Relaxed crystal structures

Zn2VN3 (Cmc21), relaxed in r2SCAN+rVV10:
{"group": "Cmc2_1", "cell": {"a": 9.448, "b": 5.54, "c": 5.213}, "sites": [["Zn", "8b", 0.1665, 0.1642, 0], ["V", "4a", 0, 0.337, 0.4884], ["N", "4a", 0, 0.3542, 0.8454], ["N", "8b", 0.1527, 0.1801, 0.3864]]}

ZnHfN2 (P3m1), relaxed in r2SCAN+rVV10:
{"group": "P3m1", "cell": {"a": 3.238, "c": 5.267}, "sites": [["Zn", "1a", 0, 0, 0], ["Hf", "1b", "1/3", "2/3", 0.4489], ["N", "1a", 0, 0, 0.6346], ["N", "1c", "2/3", "1/3", 0.1939]]}

Zn2TaN3 (Cmc21), relaxed in r2SCAN+rVV10:
{"group": "Cmc2_1", "cell": {"a": 3.366, "b": 16.841, "c": 5.265}, "sites": [["Ta", "4a", 0, 0.1112, 0], ["Zn", "4a", 0, 0.4405, -0.012], ["Zn", "4a", 0, 0.7763, 0.0095], ["N", "4a", 0, 0.1114, 0.3644], ["N", "4a", 0, 0.4407, 0.3799], ["N", "4a", 0, 0.7816, 0.3952]]}
